Relaxed structures from a DFT study of Si on Ga's site next to a vacancy of In in InGaAs2 (P-4m2)

They can include metastable forms and reference structures, such as a clean host or a free molecule. Learned potentials proposed many of the starting structures, and made any amorphous part.

A periodic cell (As128Ga63In63Si, net moment 2 μB), relaxed in HSE06:
255
Lattice="-16.6389 0 11.8529 16.6389 0 11.8529 0 16.6389 -11.8529" pbc="T T T"
As -0.013 14.663 -10.263
Ga -2.08 14.592 -8.875
Ga 2.065 14.621 -8.917
In -0.001 8.32 -5.926
In -4.162 12.484 -5.92
In -0.003 12.485 -5.916
In 4.155 12.49 -5.928
As 0 6.233 -4.339
As -4.158 10.395 -4.33
As 0 10.398 -4.329
As 4.155 10.402 -4.336
As -8.349 14.571 -4.317
As -4.174 14.559 -4.316
As 0.007 14.57 -4.329
As 4.158 14.57 -4.331
As 8.337 14.563 -4.323
Ga -2.08 10.387 -2.958
Ga 2.079 10.391 -2.96
Ga -6.265 14.561 -2.954
Ga -2.085 14.562 -2.96
Ga 2.082 14.561 -2.954
Ga 6.253 14.567 -2.963
Ga -2.058 6.195 -2.938
As -2.078 8.297 -1.595
As 2.076 8.301 -1.599
As -6.252 12.476 -1.594
As -2.08 12.473 -1.596
As 2.081 12.473 -1.594
As 6.244 12.481 -1.599
In -4.123 4.132 0
In 4.1 4.15 -0.005
In -4.159 8.302 0
In 0 8.26 0.001
In 4.158 8.311 -0.008
In 8.319 8.322 -0.001
In -8.336 12.477 -0.003
In -4.166 12.474 -0.005
In -0.001 12.455 0.001
In 4.165 12.474 -0.003
In 8.33 12.482 -0.006
In -12.753 16.637 -0.038
In 0.027 3.957 0.084
As 0.121 1.729 1.551
As -4.065 2.062 1.605
As 4.036 2.066 1.644
As -0.007 6.15 1.575
As -8.314 6.237 1.598
As -4.151 6.221 1.593
As 4.158 6.227 1.591
As 8.316 6.24 1.597
As -12.485 10.416 1.593
As -8.325 10.398 1.594
As -4.166 10.389 1.586
As -0.001 10.36 1.585
As 4.164 10.388 1.589
As 8.323 10.403 1.595
As 12.48 10.41 1.591
As -0.002 14.546 1.587
As -12.501 14.583 1.583
As -8.337 14.56 1.591
As -4.173 14.555 1.587
As 4.169 14.555 1.589
As 8.335 14.56 1.592
As 12.502 14.579 1.588
Ga -1.939 2.077 2.95
Ga 2.066 6.21 2.93
Ga -6.179 2.069 2.951
Si 2.005 2.093 2.962
Ga 6.191 2.074 2.989
Ga -10.397 6.239 2.966
Ga -6.23 6.233 2.963
Ga -2.072 6.226 2.965
Ga 6.237 6.242 2.963
Ga 10.399 6.241 2.968
Ga -14.566 10.44 2.958
Ga -10.405 10.403 2.963
Ga -6.242 10.397 2.963
Ga -2.086 10.387 2.951
Ga 2.081 10.372 2.95
Ga 6.241 10.401 2.963
Ga 10.404 10.404 2.967
Ga 14.558 10.419 2.96
Ga -10.415 14.565 2.953
Ga -6.25 14.558 2.958
Ga -2.088 14.557 2.951
Ga 2.082 14.552 2.951
Ga 6.249 14.56 2.958
Ga 10.417 14.567 2.956
As 2.087 0.097 4.328
As -6.23 4.148 4.329
As -2.072 4.149 4.332
As 2.08 4.091 4.318
As 6.238 4.16 4.337
As -10.404 8.321 4.333
As -6.242 8.315 4.332
As -2.08 8.311 4.325
As 2.076 8.282 4.323
As 6.24 8.319 4.332
As 10.405 8.32 4.337
As -14.572 12.532 4.329
As -10.406 12.488 4.329
As -6.239 12.481 4.331
As -2.088 12.47 4.309
As 2.084 12.46 4.309
As 6.236 12.483 4.333
As 10.4 12.488 4.334
As 14.564 12.493 4.336
As -10.402 16.634 4.341
As 2.08 16.636 4.313
As -2.092 0.018 4.355
In -8.321 0.002 5.926
In -4.168 0.003 5.947
In -0.02 0.021 5.937
In 4.175 0.029 5.948
In 8.327 0.001 5.933
In -8.318 4.149 5.924
In -0.017 4.141 5.938
In 4.174 4.138 5.94
In -4.156 4.151 5.928
In 8.329 4.153 5.934
In -12.487 8.318 5.926
In -8.323 8.315 5.929
In -4.16 8.319 5.924
In -0.003 8.315 5.921
In 4.156 8.319 5.921
In 8.322 8.32 5.928
In 12.488 8.308 5.936
In -8.319 12.486 5.925
In -4.151 12.489 5.928
In -0.002 12.463 5.892
In 4.147 12.488 5.927
In 8.314 12.491 5.932
In -0.003 16.636 5.907
As -12.515 2.063 7.528
As -8.347 2.075 7.533
As -4.176 2.082 7.54
As 8.342 2.075 7.534
As 12.515 2.063 7.535
As -12.491 6.231 7.521
As -8.328 6.23 7.523
As -4.161 6.238 7.521
As 0.008 6.234 7.517
As 4.152 6.236 7.515
As 8.325 6.238 7.523
As 12.498 6.223 7.533
As -8.319 10.401 7.517
As -4.158 10.403 7.516
As -0.001 10.398 7.509
As 4.153 10.401 7.515
As 8.316 10.403 7.52
As -0.006 14.537 7.468
As -4.136 14.572 7.523
As 4.128 14.573 7.521
As -0.004 2.08 7.551
As 4.172 2.084 7.559
Ga -10.442 2.067 8.894
Ga -6.266 2.08 8.899
Ga -2.096 2.082 8.908
Ga 2.08 2.083 8.914
Ga 6.269 2.081 8.91
Ga 10.438 2.067 8.896
Ga -14.571 6.212 8.895
Ga -10.414 6.226 8.894
Ga -6.246 6.24 8.889
Ga -2.079 6.242 8.888
Ga 2.079 6.245 8.895
Ga 6.242 6.237 8.886
Ga 10.41 6.228 8.892
Ga -10.399 10.4 8.885
Ga -6.236 10.407 8.887
Ga -2.077 10.414 8.885
Ga 2.073 10.414 8.885
Ga 6.232 10.406 8.886
Ga 10.395 10.396 8.89
Ga -6.206 14.572 8.894
Ga -2.04 14.628 8.894
Ga 2.031 14.627 8.886
Ga 6.193 14.578 8.901
As -14.598 4.118 10.247
As -2.08 12.508 10.229
As 2.072 12.51 10.227
As -10.544 0.013 10.297
As -6.299 0.002 10.271
As -2.098 -0.001 10.27
As 2.091 -0.001 10.273
As 6.29 -0.001 10.272
As 10.522 0 10.281
As -10.432 4.143 10.274
As 14.609 4.102 10.281
As -6.258 4.162 10.263
As -2.087 4.168 10.266
As 2.082 4.169 10.269
As 6.254 4.165 10.267
As 10.424 4.151 10.263
As -10.4 8.315 10.253
As -6.242 8.324 10.254
As -2.078 8.33 10.251
As 2.078 8.333 10.255
As 6.237 8.322 10.253
As 10.4 8.312 10.256
As -6.226 12.485 10.257
As 6.221 12.487 10.257
As -1.726 16.621 10.331
As 1.7 16.625 10.317
In -8.411 0.002 11.85
In 12.705 0.007 11.821
In -4.16 8.329 11.847
In 4.132 12.492 11.845
In -0.004 12.577 11.817
In -4.199 0 11.851
In -0.005 -0.001 11.856
In 4.191 0.001 11.854
In 8.404 0.001 11.851
In -8.342 4.16 11.854
In -4.174 4.166 11.854
In -0.004 4.179 11.858
In 4.169 4.166 11.857
In 8.343 4.158 11.855
In 4.158 8.332 11.851
In 8.318 8.315 11.851
In -0.001 8.367 11.852
In -4.139 12.495 11.85
As -4.186 2.082 13.443
As -0.005 2.089 13.442
As 4.176 2.083 13.445
As 8.36 2.078 13.449
As -4.167 6.249 13.443
As -0.002 6.274 13.443
As 4.164 6.251 13.445
As -0.004 10.475 13.436
As -8.375 2.08 13.451
Ga -6.27 2.079 14.813
Ga -2.094 2.082 14.805
Ga 2.085 2.082 14.805
Ga 6.263 2.079 14.81
Ga -2.085 6.253 14.808
Ga 2.082 6.261 14.808
As -6.245 0 16.178
As -2.086 0 16.166
As 6.244 0 16.177
As 10.406 0 16.189
As -6.236 4.155 16.188
As -2.087 4.168 16.166
As 2.083 4.172 16.165
As 6.237 4.154 16.187
As -2.078 8.332 16.18
As 2.074 8.347 16.177
In -4.159 0.002 17.772
In 4.157 0.001 17.767
In -4.147 4.144 17.789
In 4.147 4.146 17.782
In -0.001 4.167 17.751
As -0.004 2.091 19.328
Ga -2.029 2.004 20.768
Ga 2.027 2.007 20.754

A periodic cell (As128Ga63In63Si, net moment 2 μB), relaxed in DD-r2SCAN (8% exact exchange):
255
Lattice="-16.578 0 11.8196 16.578 0 11.8196 0 16.578 -11.8196" pbc="T T T"
As -0.012 14.637 -10.241
Ga -2.063 14.54 -8.854
Ga 2.05 14.566 -8.893
In -0.001 8.289 -5.908
In -4.145 12.439 -5.903
In -0.002 12.437 -5.899
In 4.14 12.444 -5.91
As 0 6.209 -4.322
As -4.142 10.358 -4.313
As 0 10.359 -4.311
As 4.14 10.364 -4.318
As -8.317 14.517 -4.3
As -4.158 14.505 -4.297
As 0.008 14.515 -4.31
As 4.144 14.515 -4.311
As 8.307 14.51 -4.306
Ga 2.072 10.353 -2.95
Ga 6.232 14.513 -2.953
Ga -2.05 6.173 -2.929
Ga -2.072 10.349 -2.948
Ga -6.241 14.507 -2.944
Ga -2.077 14.508 -2.949
Ga 2.075 14.507 -2.943
As -2.07 8.266 -1.593
As 2.069 8.271 -1.596
As -6.228 12.43 -1.591
As -2.072 12.427 -1.593
As 2.074 12.427 -1.591
As 6.222 12.435 -1.596
In -4.108 4.117 0.002
In 4.088 4.135 -0.005
In 0 8.226 0.002
In -4.144 8.271 0.001
In 4.144 8.28 -0.006
In 8.289 8.292 0.001
In -8.305 12.431 -0.001
In -4.151 12.427 -0.003
In 0 12.408 0.003
In 4.151 12.427 -0.001
In 8.301 12.436 -0.004
In -12.701 16.573 -0.037
In 0.026 3.938 0.079
As 0.114 1.72 1.548
As -4.053 2.053 1.604
As 4.026 2.057 1.641
As -0.006 6.122 1.575
As -8.283 6.215 1.599
As -4.136 6.198 1.594
As 4.144 6.203 1.592
As 8.287 6.217 1.598
As -0.001 10.319 1.585
As 4.15 10.349 1.589
As -12.439 10.378 1.594
As -8.294 10.36 1.595
As -4.151 10.351 1.587
As 8.293 10.364 1.596
As 12.436 10.373 1.592
As -12.456 14.529 1.586
As -8.306 14.507 1.591
As -4.157 14.502 1.588
As -0.002 14.493 1.587
As 4.155 14.501 1.589
As 8.306 14.506 1.593
As 12.458 14.526 1.59
Ga -6.157 2.061 2.944
Ga -1.937 2.065 2.944
Ga 2.059 6.186 2.923
Ga -2.077 10.348 2.944
Ga 2.074 10.334 2.943
Ga -10.377 14.511 2.947
Ga -2.079 14.504 2.944
Ga 2.076 14.498 2.944
Ga 10.381 14.514 2.949
Si 1.997 2.079 2.953
Ga 6.171 2.067 2.981
Ga -10.359 6.217 2.959
Ga -6.207 6.211 2.957
Ga -2.063 6.201 2.958
Ga 6.215 6.219 2.956
Ga 10.361 6.219 2.961
Ga -14.513 10.403 2.951
Ga -10.367 10.365 2.956
Ga -6.219 10.359 2.956
Ga 6.22 10.363 2.956
Ga 10.367 10.366 2.96
Ga 14.507 10.383 2.953
Ga -6.227 14.504 2.951
Ga 6.228 14.506 2.95
As -2.085 0.015 4.343
As 2.081 0.089 4.318
As -6.206 4.133 4.314
As -2.063 4.132 4.317
As 2.072 4.077 4.304
As 6.215 4.145 4.323
As -10.365 8.291 4.319
As -6.218 8.285 4.318
As -2.072 8.279 4.31
As 2.069 8.251 4.308
As 6.218 8.289 4.318
As 10.367 8.29 4.323
As -10.367 12.442 4.315
As -6.215 12.436 4.317
As -2.08 12.424 4.295
As 2.076 12.414 4.294
As 6.214 12.437 4.318
As 10.363 12.443 4.319
As 14.512 12.45 4.32
As -14.518 12.486 4.315
As -10.364 16.573 4.327
As 2.073 16.576 4.297
In -8.29 0.002 5.911
In -4.153 0.002 5.933
In -0.02 0.019 5.924
In 4.162 0.027 5.935
In 8.297 0.001 5.918
In -8.287 4.134 5.909
In -4.139 4.136 5.913
In -0.017 4.126 5.924
In 4.159 4.123 5.926
In 8.299 4.137 5.919
In -12.441 8.287 5.911
In -8.291 8.284 5.914
In -4.143 8.288 5.909
In -0.002 8.285 5.906
In 4.141 8.289 5.906
In 8.292 8.29 5.913
In 12.443 8.278 5.92
In -8.288 12.44 5.911
In -4.135 12.444 5.913
In -0.002 12.418 5.877
In 4.133 12.442 5.911
In 8.284 12.446 5.916
In -0.001 16.575 5.892
As -12.468 2.056 7.51
As -8.315 2.067 7.517
As -4.16 2.075 7.525
As -0.003 2.072 7.535
As 4.158 2.077 7.543
As 8.312 2.068 7.518
As 12.469 2.055 7.518
As -12.445 6.208 7.505
As -8.297 6.207 7.507
As -4.145 6.215 7.505
As 0.009 6.212 7.501
As 4.137 6.214 7.5
As 8.294 6.215 7.507
As 12.452 6.2 7.517
As -8.288 10.363 7.502
As -4.141 10.365 7.5
As 0 10.36 7.493
As 4.138 10.364 7.499
As 8.286 10.366 7.504
As -4.12 14.519 7.506
As -0.006 14.484 7.452
As 4.115 14.519 7.504
Ga -10.403 2.06 8.87
Ga -6.242 2.073 8.876
Ga -2.087 2.075 8.885
Ga 2.073 2.076 8.891
Ga 6.246 2.073 8.887
Ga 10.4 2.06 8.873
Ga -14.518 6.19 8.871
Ga -10.375 6.204 8.87
Ga -6.222 6.217 8.865
Ga -2.071 6.22 8.865
Ga 2.072 6.223 8.872
Ga 6.219 6.214 8.863
Ga 10.373 6.205 8.869
Ga -10.36 10.363 8.861
Ga -6.212 10.37 8.863
Ga -2.068 10.378 8.863
Ga 2.065 10.378 8.862
Ga 6.21 10.368 8.862
Ga 10.358 10.358 8.866
Ga -6.183 14.519 8.87
Ga 6.172 14.524 8.876
Ga -2.034 14.577 8.873
Ga 2.025 14.572 8.862
As -6.276 0.002 10.24
As -2.09 -0.001 10.239
As 2.085 -0.001 10.242
As 6.269 -0.001 10.241
As 10.484 0 10.25
As -14.543 4.103 10.215
As -10.392 4.129 10.242
As -6.234 4.147 10.232
As 6.232 4.15 10.236
As 10.387 4.136 10.232
As 14.553 4.086 10.247
As -2.078 4.153 10.235
As 2.075 4.155 10.238
As -10.361 8.285 10.222
As -6.218 8.294 10.223
As -2.07 8.3 10.22
As 2.071 8.304 10.224
As 6.215 8.292 10.221
As 10.362 8.282 10.225
As -6.202 12.44 10.226
As 6.199 12.441 10.226
As -2.07 12.463 10.199
As 2.064 12.465 10.198
As -10.502 0.012 10.265
As -1.719 16.561 10.303
As 1.706 16.564 10.284
In -8.379 0.001 11.818
In -4.183 0 11.82
In -0.004 -0.001 11.825
In 4.177 0 11.822
In 8.375 0 11.819
In 12.661 0.005 11.787
In -8.31 4.145 11.823
In 8.313 4.143 11.823
In -4.158 4.151 11.822
In -0.003 4.166 11.826
In 4.155 4.151 11.825
In -4.144 8.3 11.816
In -0.001 8.341 11.82
In 4.144 8.302 11.819
In 8.288 8.285 11.819
In 4.117 12.448 11.813
In -4.122 12.45 11.819
In -0.003 12.546 11.791
As -8.342 2.072 13.418
As -4.17 2.075 13.41
As -0.004 2.082 13.409
As 4.161 2.075 13.412
As 8.329 2.07 13.416
As -4.151 6.227 13.411
As 4.15 6.229 13.412
As -0.001 6.254 13.409
As -0.003 10.443 13.402
Ga -6.246 2.072 14.773
Ga -2.085 2.074 14.765
Ga 2.078 2.075 14.764
Ga 6.241 2.072 14.769
Ga -2.077 6.232 14.767
Ga 2.075 6.239 14.767
As -6.222 0 16.13
As -2.077 0 16.118
As 6.222 0 16.129
As 10.369 0 16.141
As -6.213 4.14 16.14
As 6.216 4.14 16.138
As -2.079 4.154 16.118
As 2.076 4.157 16.117
As -2.07 8.303 16.131
As 2.067 8.317 16.129
In -4.143 0.002 17.723
In 4.143 0.001 17.717
In -4.131 4.128 17.739
In 4.133 4.131 17.733
In -0.001 4.151 17.703
As -0.004 2.083 19.279
Ga -2.023 1.993 20.712
Ga 2.022 1.999 20.695

A periodic cell (As128Ga63In63Si, net moment 2 μB), relaxed in r2SCAN:
255
Lattice="-16.6121 0 11.8449 16.6121 0 11.8449 0 16.6121 -11.8449" pbc="T T T"
As -0.012 14.745 -10.307
Ga -2.038 14.567 -8.892
Ga 2.027 14.59 -8.931
In -0.001 8.305 -5.921
In -4.15 12.466 -5.92
In -0.002 12.461 -5.914
In 4.145 12.47 -5.926
As 0 6.22 -4.33
As -4.15 10.38 -4.323
As 0 10.379 -4.318
As 4.148 10.386 -4.327
As -8.333 14.546 -4.308
As -4.166 14.534 -4.306
As 0.008 14.544 -4.32
As 4.152 14.544 -4.321
As 8.323 14.539 -4.314
Ga -2.076 10.37 -2.955
Ga 2.076 10.374 -2.957
Ga -6.253 14.536 -2.95
Ga -2.08 14.537 -2.956
Ga 2.079 14.536 -2.95
Ga 6.243 14.543 -2.96
Ga -2.055 6.186 -2.936
As -2.075 8.283 -1.597
As 2.074 8.287 -1.6
As -6.241 12.455 -1.595
As -2.076 12.452 -1.598
As 2.079 12.452 -1.595
As 6.235 12.46 -1.601
As -2.094 16.61 -1.585
In -4.117 4.123 0.003
In 4.096 4.141 -0.003
In 0 8.243 0.002
In -4.153 8.288 0.002
In 4.153 8.296 -0.005
In 8.306 8.309 0.001
In 0 12.433 0.003
In -8.323 12.456 -0.001
In -4.159 12.453 -0.003
In 4.159 12.453 -0.001
In 8.319 12.462 -0.004
In -12.723 16.602 -0.039
In 0.025 3.949 0.07
As 0.113 1.724 1.551
As -4.063 2.054 1.608
As 4.036 2.058 1.644
As -0.007 6.133 1.579
As -8.3 6.227 1.603
As -4.145 6.21 1.598
As 4.153 6.215 1.596
As 8.303 6.23 1.602
As -0.001 10.339 1.59
As -12.465 10.4 1.598
As -8.312 10.381 1.6
As -4.159 10.372 1.592
As 4.158 10.371 1.595
As 8.311 10.386 1.601
As 12.463 10.396 1.596
As -8.325 14.536 1.596
As -4.165 14.531 1.593
As -0.002 14.522 1.593
As 4.163 14.531 1.594
As 8.325 14.536 1.598
As -12.488 14.557 1.594
As 12.491 14.555 1.598
Ga 2.064 6.197 2.929
Ga -6.17 2.065 2.951
Ga -1.944 2.062 2.952
Si 2.003 2.078 2.96
Ga 6.183 2.07 2.988
Ga -10.38 6.23 2.965
Ga -6.22 6.224 2.964
Ga -2.069 6.212 2.964
Ga 6.228 6.231 2.963
Ga 10.383 6.231 2.968
Ga -14.544 10.425 2.957
Ga -10.389 10.386 2.962
Ga -6.232 10.38 2.963
Ga -2.082 10.369 2.951
Ga 2.078 10.354 2.95
Ga 6.233 10.384 2.963
Ga 10.39 10.387 2.966
Ga 14.539 10.406 2.959
Ga -10.403 14.54 2.952
Ga -6.241 14.533 2.958
Ga -2.084 14.533 2.952
Ga 2.081 14.527 2.951
Ga 6.242 14.535 2.956
Ga 10.407 14.543 2.954
As -2.089 0.007 4.349
As 2.084 0.082 4.322
As -6.218 4.142 4.323
As -2.067 4.138 4.324
As 2.075 4.083 4.311
As 6.228 4.153 4.331
As -10.386 8.307 4.327
As -6.23 8.302 4.327
As -2.076 8.295 4.318
As 2.073 8.267 4.317
As 6.23 8.306 4.327
As 10.388 8.307 4.331
As -2.083 12.449 4.305
As 2.08 12.439 4.304
As -14.55 12.512 4.32
As -10.389 12.467 4.323
As -6.228 12.461 4.326
As 6.228 12.463 4.327
As 10.386 12.468 4.327
As 14.545 12.478 4.324
As -10.386 16.606 4.334
As 2.077 16.609 4.307
In -8.306 0.002 5.924
In -4.159 0.001 5.945
In -0.02 0.02 5.933
In 4.168 0.026 5.945
In 8.313 0 5.93
In -8.303 4.142 5.922
In -4.147 4.144 5.926
In -0.018 4.133 5.936
In 4.166 4.131 5.938
In 8.315 4.146 5.932
In -12.466 8.304 5.923
In -8.309 8.301 5.927
In -4.151 8.306 5.924
In -0.002 8.303 5.919
In 4.149 8.306 5.92
In 8.309 8.306 5.926
In 12.469 8.296 5.932
In -0.002 12.446 5.893
In -8.306 12.465 5.923
In -4.144 12.469 5.927
In 4.142 12.468 5.925
In 8.303 12.471 5.929
In -0.001 16.608 5.908
As -12.49 2.06 7.526
As -8.33 2.071 7.534
As -4.167 2.078 7.541
As 8.327 2.071 7.535
As 12.492 2.06 7.533
As -12.469 6.22 7.521
As -8.314 6.22 7.525
As -4.153 6.227 7.522
As 0.008 6.224 7.518
As 4.145 6.226 7.517
As 8.311 6.227 7.524
As 12.477 6.213 7.533
As -8.305 10.384 7.519
As -4.148 10.387 7.519
As 0 10.382 7.511
As 4.146 10.386 7.518
As 8.304 10.387 7.521
As -4.129 14.548 7.525
As -0.006 14.515 7.476
As 4.124 14.549 7.522
As -0.003 2.076 7.553
As 4.165 2.08 7.56
Ga -10.422 2.063 8.889
Ga -6.253 2.077 8.895
Ga -2.091 2.079 8.904
Ga 2.077 2.08 8.91
Ga 6.257 2.077 8.905
Ga 10.42 2.063 8.891
Ga -14.547 6.203 8.889
Ga -10.396 6.216 8.89
Ga -6.234 6.23 8.885
Ga -2.075 6.233 8.884
Ga 2.076 6.237 8.892
Ga 6.231 6.227 8.882
Ga 10.394 6.218 8.888
Ga -10.382 10.384 8.88
Ga -6.225 10.391 8.883
Ga -2.07 10.403 8.885
Ga 2.068 10.403 8.885
Ga 6.223 10.39 8.882
Ga 10.38 10.38 8.884
Ga -6.197 14.548 8.888
Ga -2.04 14.611 8.9
Ga 2.032 14.605 8.888
Ga 6.186 14.553 8.895
As -14.57 4.109 10.233
As -10.383 8.302 10.242
As -6.23 8.311 10.244
As -2.074 8.319 10.242
As 2.076 8.322 10.245
As 6.227 8.309 10.242
As 10.384 8.3 10.245
As -6.214 12.466 10.248
As -2.067 12.491 10.227
As 2.061 12.492 10.225
As 6.211 12.466 10.248
As -10.519 0.011 10.285
As -6.286 0.001 10.26
As 2.089 -0.002 10.262
As 6.28 -0.001 10.261
As 10.501 -0.001 10.269
As -10.413 4.136 10.263
As 10.408 4.144 10.253
As 14.58 4.093 10.265
As -6.246 4.156 10.254
As -2.082 4.162 10.256
As 2.08 4.163 10.259
As 6.244 4.158 10.256
As -1.724 16.597 10.334
As 1.711 16.6 10.313
In -8.394 0 11.845
In -4.19 -0.001 11.846
In 4.185 0 11.848
In 8.389 0 11.845
In 12.683 0.001 11.81
In -8.327 4.153 11.848
In -4.166 4.159 11.848
In 8.33 4.151 11.848
In -4.152 8.318 11.842
In 4.152 8.32 11.845
In 8.305 8.303 11.844
In 0 8.364 11.844
In -4.128 12.479 11.843
In 4.123 12.476 11.838
In -0.003 12.602 11.839
In -0.004 -0.001 11.85
In -0.003 4.176 11.852
In 4.163 4.159 11.85
As -8.36 2.076 13.448
As -4.178 2.079 13.44
As -0.004 2.087 13.44
As 4.17 2.079 13.442
As 8.346 2.074 13.446
As -4.159 6.24 13.441
As 4.158 6.241 13.442
As -0.001 6.27 13.439
As -0.003 10.47 13.43
Ga -6.26 2.076 14.805
Ga -2.09 2.078 14.797
Ga 2.082 2.078 14.797
Ga 6.254 2.075 14.801
Ga -2.081 6.245 14.799
Ga 2.079 6.252 14.799
As -6.236 -0.001 16.163
As -2.081 -0.001 16.153
As 6.236 0 16.162
As 10.391 -0.001 16.174
As -6.227 4.149 16.174
As 6.23 4.148 16.172
As -2.082 4.162 16.152
As 2.08 4.165 16.151
As -2.074 8.32 16.165
As 2.072 8.333 16.163
In 0 4.156 17.742
In -4.153 0.001 17.761
In 4.153 0 17.755
In -4.14 4.137 17.776
In 4.143 4.14 17.77
As -0.004 2.085 19.326
Ga 2.031 1.997 20.741
Ga -2.032 1.991 20.757
